Relaxed surfaces of La2ZrS5 (Pnma)

Miller indices refer to the conventional cell with roughly a = 11.5 Å, b = 8.2 Å, c = 7.4 Å. A slab's termination, or an adsorbate's site, needn't be the most stable one. Unless it was free, the lattice is the bulk crystal's, which may come from another functional.

A (001) slab (16 La, 40 S and 8 Zr atoms), relaxed in r2SCAN:
64
Lattice="8.2241 0 0 0 11.5989 0 0 0 29.3981" pbc="T T F"
S 6.168 2.282 7.798
S 0.072 10.528 7.784
S 4.04 10.528 7.784
S 2.056 2.157 8.093
S 6.168 5.876 8.38
S 2.056 5.853 8.5
Zr 6.168 11.551 8.708
La 4.133 7.836 8.813
La 8.203 7.836 8.813
La 4.143 3.672 9.266
La 8.193 3.672 9.266
Zr 2.056 0.11 9.522
S 2.056 9.183 10.347
S 6.168 9.358 10.306
S 4.361 0.866 10.445
S 7.975 0.866 10.445
S 2.056 3.57 11.472
S 4.27 6.65 11.502
S 8.066 6.65 11.502
S 6.168 3.657 11.7
S 2.056 0.118 12.395
La 4.114 9.651 12.441
La 8.222 9.651 12.441
Zr 2.056 5.923 12.49
La 0.013 2.08 13.146
La 4.099 2.08 13.146
S 6.168 11.597 13.3
Zr 6.168 5.713 13.357
S 2.056 8.055 13.981
S 6.168 8.202 14.018
S 0.256 4.906 14.157
S 3.856 4.906 14.157
S 0.256 10.705 15.241
S 3.856 10.705 15.241
S 2.056 2.256 15.417
S 6.168 2.402 15.381
Zr 6.168 11.512 16.041
S 6.168 5.797 16.098
La 0.013 7.879 16.252
La 4.099 7.879 16.252
Zr 2.056 0.123 16.908
La 4.114 3.851 16.957
La 8.222 3.851 16.957
S 2.056 5.917 17.003
S 6.168 9.457 17.698
S 4.27 0.851 17.896
S 8.066 0.851 17.896
S 2.056 9.37 17.926
S 4.361 6.666 18.953
S 7.975 6.666 18.953
S 2.056 3.384 19.051
S 6.168 3.558 19.092
Zr 2.056 5.91 19.876
La 4.143 9.472 20.132
La 8.193 9.472 20.132
La 4.133 2.037 20.585
La 8.203 2.037 20.585
Zr 6.168 5.752 20.69
S 2.056 0.054 20.899
S 6.168 0.077 21.018
S 2.056 7.956 21.305
S 0.072 4.728 21.614
S 4.04 4.728 21.614
S 6.168 8.081 21.6

A (011) slab (16 La, 40 S and 8 Zr atoms), relaxed in r2SCAN:
64
Lattice="11.0936 0 0 0 11.5989 0 0 0 26.1097" pbc="T T F"
La 1.553 2.097 8.115
La 7.1 3.702 8.115
S 9.703 2.339 8.234
S 4.156 3.461 8.234
S 6.583 0.873 8.312
S 1.036 4.927 8.312
S 5.605 6.453 8.999
S 0.058 10.946 8.999
S 8.735 5.817 9.138
S 3.189 11.582 9.138
Zr 8.734 0.267 9.535
Zr 3.188 5.533 9.535
S 2.741 8.07 9.684
S 8.288 9.328 9.684
La 10.804 7.773 9.877
La 5.258 9.626 9.877
La 4.71 1.87 10.678
La 10.256 3.93 10.678
S 1.758 2.418 10.878
S 7.305 3.382 10.878
Zr 6.854 5.913 11.191
Zr 1.307 11.485 11.191
S 6.824 0.051 11.428
S 1.277 5.748 11.428
S 9.922 0.981 11.593
S 4.375 4.818 11.593
S 9.123 6.607 12.199
S 3.577 10.792 12.199
S 5.814 8.018 12.298
S 0.267 9.381 12.298
La 2.793 7.819 12.645
La 8.34 9.58 12.645
La 7.75 2.019 13.465
La 2.204 3.78 13.465
S 4.73 2.218 13.812
S 10.277 3.581 13.812
S 1.42 0.807 13.911
S 6.967 4.992 13.911
S 0.621 6.781 14.517
S 6.168 10.618 14.517
S 3.72 5.851 14.682
S 9.267 11.548 14.682
Zr 3.69 0.114 14.919
Zr 9.236 5.686 14.919
S 8.786 8.217 15.232
S 3.239 9.181 15.232
La 5.834 7.669 15.432
La 0.287 9.729 15.432
La 10.833 1.973 16.233
La 5.286 3.826 16.233
S 7.802 2.271 16.426
S 2.255 3.529 16.426
Zr 1.809 6.066 16.575
Zr 7.356 11.332 16.575
S 1.808 0.017 16.972
S 7.355 5.782 16.972
S 4.939 0.653 17.111
S 10.486 5.146 17.111
S 3.961 6.672 17.797
S 9.507 10.726 17.797
S 0.84 8.138 17.876
S 6.387 9.26 17.876
La 8.99 7.897 17.994
La 3.444 9.502 17.994

A (110) slab (16 La, 40 S and 8 Zr atoms), relaxed in r2SCAN:
64
Lattice="7.4453 0 0 0 14.2187 0 0 0 30.5343" pbc="T T F"
S 3.333 10.86 8.889
S 4.536 0.55 9.01
S 6.269 3.695 9.014
S 6.356 8.01 8.968
La 3.528 3.08 9.829
La 0.673 10.156 9.776
S 0.595 13.012 9.908
S 4.081 5.865 10.194
Zr 6.701 5.885 10.303
Zr 3.197 13.08 10.258
La 6.928 1.432 10.733
La 4.201 8.717 10.747
S 1.359 7.619 11.139
S 1.044 4.152 11.416
S 2.292 0.838 11.691
S 2.539 11.1 11.919
S 5.064 13.387 12.138
S 4.918 3.109 12.238
S 6.441 10.175 12.211
S 6.094 6.587 12.632
La 3.275 5.501 12.992
La 0.479 12.65 13.059
S 3.291 8.341 13.539
Zr 0.553 8.435 13.494
Zr 4.223 1.088 13.705
S 6.966 1.145 13.662
La 7.069 4.015 14.06
La 4.206 11.077 14.17
S 2.429 2.933 14.506
S 1.147 6.363 14.944
S 2.687 13.589 14.914
S 1.317 10.301 15.085
S 6.128 8.674 15.449
S 4.758 5.386 15.621
S 6.298 12.613 15.59
S 5.016 1.824 16.029
La 3.239 7.898 16.364
La 0.376 0.742 16.474
Zr 3.223 3.669 16.829
S 0.479 3.612 16.872
Zr 6.892 10.541 17.04
S 4.154 10.635 16.996
La 6.966 6.325 17.476
La 4.17 13.474 17.543
S 1.351 12.388 17.902
S 2.527 1.647 18.296
S 1.004 8.801 18.324
S 2.381 5.589 18.397
S 4.907 7.875 18.615
S 5.153 3.918 18.843
S 6.401 0.605 19.118
S 6.086 11.356 19.396
La 0.517 3.325 19.801
La 3.244 10.258 19.787
Zr 0.744 13.091 20.232
Zr 4.248 5.896 20.276
S 3.364 13.11 20.34
S 6.85 5.964 20.626
La 3.918 1.677 20.705
La 6.772 8.819 20.759
S 1.176 1.062 21.52
S 2.91 4.206 21.525
S 4.112 8.116 21.646
S 1.089 10.966 21.566

A (211) slab (24 La, 60 S and 12 Zr atoms), relaxed in r2SCAN:
96
Lattice="11.0936 0 0 -1.1 16.0122 0 0 0 27.7326" pbc="T T F"
S 6.584 11.667 7.545
S 8.234 2.547 7.984
S 1.62 9.524 8.472
La 5.461 2.762 8.556
S 0.091 4.284 8.593
La 4.248 10.415 8.93
S 3.228 4.531 8.985
S 2.765 12.738 8.962
S 4.623 15.883 8.957
S 6.615 5.748 9.057
La 1.687 15.35 9.194
Zr 8.176 12.022 9.273
S -0.493 13.181 9.4
Zr 8.766 4.456 9.546
La 1.504 6.855 9.517
S 9.475 10.064 9.82
S 0.311 0.693 9.899
S 9.768 6.771 10.067
La 8.346 0.784 10.265
Zr 0.797 11.102 10.296
Zr 1.275 3.093 10.45
S 3.547 1.855 10.645
La 7.378 8.126 10.634
S 4.237 7.9 10.654
S 6.357 10.958 10.752
S 6.823 3.095 10.934
La 4.73 13.628 11.004
S 7.653 13.916 10.959
La 4.753 5.108 11.443
S 9.937 3.544 11.553
S 3.042 11.072 11.681
S 0.887 8.736 11.831
S 2.078 14.637 11.827
S 1.794 5.216 11.882
La -0.891 14.79 12.222
S 6.214 0.142 12.434
S 7.348 5.929 12.673
S -0.291 11.903 12.711
La 10.282 6.337 12.871
Zr 3.153 8.582 13.018
S 9.245 0.684 13.098
S 1.442 2.011 13.065
S 8.673 8.791 13.107
La 7.756 11.602 13.135
Zr 3.675 0.773 13.229
La 7.813 3.206 13.628
S 5.633 9.452 13.713
S 4.747 3.072 13.868
S 5.247 12.94 13.865
S 4.36 6.561 14.019
La 2.18 12.806 14.104
Zr 6.318 15.239 14.504
La 2.238 4.41 14.598
S 1.321 7.221 14.626
S 0.749 15.328 14.634
Zr 6.84 7.43 14.714
S 8.551 14.001 14.668
La -0.288 9.676 14.862
S 10.285 4.109 15.021
S 2.646 10.084 15.06
S 3.779 15.87 15.299
La 10.885 1.222 15.51
S 7.915 1.376 15.906
S 9.107 7.276 15.902
S 8.199 10.797 15.851
S 6.952 4.94 16.051
S 0.057 12.468 16.18
La 5.24 10.904 16.29
La 5.263 2.385 16.729
S 2.341 2.096 16.774
S 3.171 12.917 16.798
S 3.637 5.054 16.981
La 2.615 7.886 17.099
S 5.756 8.113 17.078
S 6.446 14.157 17.088
Zr 8.719 12.919 17.282
Zr 9.197 4.91 17.436
La 1.648 15.229 17.468
S 0.226 9.241 17.666
S 9.683 15.319 17.833
S 0.519 5.949 17.913
La 8.49 9.157 18.216
Zr 1.227 11.556 18.186
S 10.486 2.832 18.333
La 8.307 0.662 18.539
Zr 1.818 3.99 18.459
S 3.379 10.264 18.676
S 6.765 11.481 18.747
S 5.37 0.13 18.775
S 7.228 3.274 18.771
La 5.746 5.597 18.802
S 9.903 11.728 19.139
La 4.532 13.25 19.177
S 8.374 6.488 19.261
S 1.759 13.465 19.748
S 3.409 4.345 20.188
